La2AgGa3 (Cm)

This crystal was modelled from La2AgIn3 (Cm; itself a constructed crystal) by replacing In by Ga.

How was it computed?
We optimised the atoms and lattice with plane-wave r2SCAN, keeping the symmetry. For comparison we relaxed it with PBEsol.

Computing times, on virtual CPUs of a shared Intel Xeon server
Method | k-points | One run
r2SCAN | 9×9×6 | 2.2 min on 4 CPUs
PBEsol | 9×9×6 | 3.7 min on 2 CPUs
HSE06 | 7×7×5 | 3.3 min on 8 CPUs
One run is the wall time to compute the 6-atom cell from scratch, at fixed geometry with those k-points, plus any analysis of its bands, orbitals and charges, which differs between methods.

The plasma energy is the unscreened one, from the bands' slopes on the Fermi surface, which was sampled on a fine grid of its own, and not on the k-mesh. It is not the plasmon's energy, which is shifted by transitions between bands. Among metals that have been measured, Drude fits to optical data mostly come within 10% of such values for simple and noble metals. They are up to about 40% lower for transition metals and their compounds, and lower still for strongly correlated ones. The mean over directions is a root mean square. The resistivity is only the part that phonons cause in a perfect, ordered crystal, by the Boltzmann equation with harmonic phonons and no thermal expansion. In tests, half of 74 compounds measured 1.1 to 2 times r2SCAN's value, or 1.2 to 2.1 times PBEsol's, in part from their defects. A quarter measured more, carbides often several times as much, and a few about a third less than was computed. The mean over directions is the inverse of the mean conductivity, and is near a polycrystal's value.

Where are the atoms?
The crystal is monoclinic (Cm). Its primitive cell in fractional coordinates:
a, b, c = 5.882, 5.882, 7.733 Å; α, β, γ = 129.92°, 129.92°, 46.89°
Ag 0.6304 0.6304 0.4317
Ga 0.625 0.625 0.829
Ga 0.2968 0.2968 0.9922
Ga 0.3057 0.3057 0.6142
La 0.9978 0.9978 0.0044
La 0.9314 0.9314 0.4315

What does the calculation predict?
Property | r2SCAN | PBEsol
Formation energy (eV/atom) | −0.650 | −0.610
Volume per atom (Å³) | 23.27 | 22.33
Resistivity from phonons at 300 K (mean over directions), in μΩ cm | 69.6 | 64.4
Drude plasma energy (mean over directions), in eV | 2.22 | 2.28

It has no band gap in r2SCAN, and the states at the Fermi level are mainly La d and Ga p. It has none in HSE06 either.

What is known of its stability?
At 0 K, r2SCAN finds no imaginary vibration in a supercell of 48 atoms, though the machine-learned potential SevenNet-l3i5 finds almost no stiffness against one strain.